Relaxed surfaces of IrGe (Pnma)

Miller indices refer to the conventional cell with roughly a = 5.6 Å, b = 3.5 Å, c = 6.3 Å. A slab's termination, or an adsorbate's site, needn't be the most stable one. Unless it was free, the lattice is the bulk crystal's, which may come from another functional.

A (211) slab (20 Ge and 20 Ir atoms), relaxed in r2SCAN:
40
Lattice="7.2298 0 0 3.6832 8.3497 0 0 0 23.7934" pbc="T T F"
Ge 6.476 0.434 7.392
Ge 6.38 8.307 7.648
Ir 4.389 6.781 7.68
Ge 6.513 5.37 7.758
Ir 2.194 2.477 7.948
Ir 6.571 2.827 8.045
Ir 8.486 6.991 7.977
Ge 2.718 4.912 8.061
Ge 4.372 2.579 9.033
Ir 8.006 4.754 9.711
Ir 4.812 4.893 9.706
Ir 5.975 0.737 9.89
Ge 8.028 2.198 9.914
Ge 4.53 7.594 9.945
Ir 2.859 0.796 9.999
Ge 8.172 7.151 10.411
Ge 2.789 4.893 11.187
Ge 6.31 4.514 11.6
Ir 4.326 2.834 11.657
Ir 6.147 7.117 11.839
Ir 10.223 7.264 11.954
Ir 8.36 3.198 12.137
Ge 6.376 1.518 12.194
Ge 2.668 1.139 12.607
Ge 8.198 7.23 13.382
Ir 2.597 5.236 13.794
Ge 4.61 6.788 13.848
Ge 4.659 3.834 13.879
Ir 6.711 5.295 13.904
Ir 0.645 1.139 14.087
Ir 4.68 1.278 14.083
Ge 8.314 3.453 14.76
Ge 2.739 1.12 15.732
Ir 6.115 3.205 15.748
Ir 3.262 3.555 15.845
Ir 7.883 7.39 15.817
Ge 6.173 0.661 16.035
Ge 2.76 6.075 16.145
Ir 4.751 7.601 16.113
Ge 6.21 5.598 16.402

A (101) slab (12 Ge and 12 Ir atoms), relaxed in r2SCAN:
24
Lattice="3.5806 0 0 0 8.3942 0 0 0 25.8589" pbc="T T F"
Ge 0.895 7.388 7.277
Ge 0.895 2.552 7.803
Ir 2.685 0.74 7.913
Ir 0.895 5.05 8.194
Ir 2.685 3.145 9.542
Ge 2.685 5.677 9.729
Ir 0.895 7.462 9.707
Ge 2.685 0.766 10.373
Ge 0.895 2.907 11.32
Ir 2.685 4.631 12.011
Ge 0.895 6.383 11.986
Ir 0.895 0.516 12.107
Ir 0.895 2.758 13.848
Ir 2.685 6.873 13.752
Ge 2.685 1.006 13.873
Ge 2.685 4.482 14.539
Ge 0.895 6.623 15.486
Ge 0.895 1.712 16.13
Ir 2.685 8.321 16.152
Ir 0.895 4.244 16.317
Ir 2.685 2.339 17.665
Ir 0.895 6.649 17.946
Ge 2.685 4.837 18.056
Ge 2.685 0.001 18.582

A (210) slab (20 Ge and 20 Ir atoms), relaxed in r2SCAN:
40
Lattice="6.2809 0 0 0 9.0717 0 0 0 24.7027" pbc="T T F"
Ge 3.79 0.705 7.244
Ge 5.632 5.241 7.244
Ir 5.011 2.828 7.576
Ir 4.41 7.363 7.576
Ge 0.625 1.796 8.604
Ir 1.195 4.291 8.622
Ge 2.516 6.332 8.604
Ir 1.945 8.827 8.622
Ge 3.548 3.586 9.307
Ge 5.873 8.122 9.307
Ir 4.446 1.044 9.686
Ir 4.976 5.58 9.686
Ir 1.862 2.407 10.697
Ir 1.279 6.942 10.697
Ge 0.511 4.491 10.981
Ge 2.629 9.027 10.981
Ge 5.842 1.742 11.543
Ge 3.58 6.278 11.543
Ir 4.477 3.789 11.766
Ir 4.945 8.324 11.766
Ir 1.336 0.747 12.936
Ir 1.804 5.283 12.936
Ge 2.701 2.794 13.159
Ge 0.439 7.33 13.159
Ge 3.652 0.045 13.722
Ge 5.77 4.581 13.722
Ir 5.002 2.129 14.005
Ir 4.419 6.665 14.005
Ir 1.305 3.492 15.016
Ir 1.835 8.028 15.016
Ge 0.408 0.949 15.395
Ge 2.733 5.485 15.395
Ir 4.336 0.245 16.081
Ge 3.765 2.74 16.098
Ir 5.086 4.781 16.081
Ge 5.656 7.275 16.098
Ir 1.871 1.708 17.127
Ir 1.269 6.244 17.127
Ge 0.649 3.831 17.459
Ge 2.491 8.367 17.459

A (311) slab (28 Ge and 28 Ir atoms), relaxed in r2SCAN:
56
Lattice="7.2298 0 0 1.9099 10.8673 0 0 0 25.762" pbc="T T F"
Ge 8.418 10.298 7.344
Ir 6.598 1.906 7.775
Ge 4.674 9.625 7.848
Ir 2.622 8.346 7.992
Ge 4.783 6.907 8.329
Ir 6.821 8.564 8.267
Ge 8.208 6.518 8.706
Ge 4.487 2.092 8.874
Ir 7.556 4.138 9.034
Ir 4.736 4.54 9.121
Ge 1.012 1.532 9.434
Ir 3.06 0.304 9.681
Ir 6.079 0.05 9.758
Ge 2.795 9.524 10.087
Ge 2.547 4.459 10.155
Ir 3.106 6.843 10.332
Ir 6.266 6.676 10.387
Ge 6.48 9.167 10.628
Ge 6.194 4.231 11.089
Ir 4.161 2.765 11.374
Ir 1.038 2.94 11.422
Ge 6.269 1.404 11.763
Ge 8.275 7.131 11.792
Ir 4.416 9.427 11.915
Ir 8.463 9.594 12.145
Ge 2.696 0.997 12.245
Ge 4.558 6.825 12.308
Ir 2.54 5.214 12.668
Ir 6.6 5.653 13.094
Ge 4.582 4.043 13.454
Ge 6.443 9.871 13.517
Ir 0.677 1.273 13.617
Ir 4.724 1.441 13.847
Ge 0.864 3.737 13.97
Ge 2.871 9.463 13.999
Ir 8.102 7.927 14.34
Ir 4.979 8.103 14.388
Ge 2.946 6.636 14.673
Ge 2.66 1.7 15.134
Ir 6.033 4.024 15.43
Ir 2.874 4.191 15.375
Ge 6.593 6.408 15.607
Ge 6.345 1.343 15.675
Ir 3.061 10.817 16.004
Ir 6.08 10.563 16.081
Ge 8.128 9.335 16.328
Ir 4.403 6.328 16.641
Ir 1.584 6.729 16.728
Ge 4.653 8.775 16.888
Ge 0.932 4.35 17.056
Ge 4.356 3.96 17.433
Ir 2.318 2.303 17.495
Ir 6.518 2.521 17.77
Ge 4.466 1.242 17.914
Ir 2.542 8.962 17.987
Ge 0.722 0.569 18.418
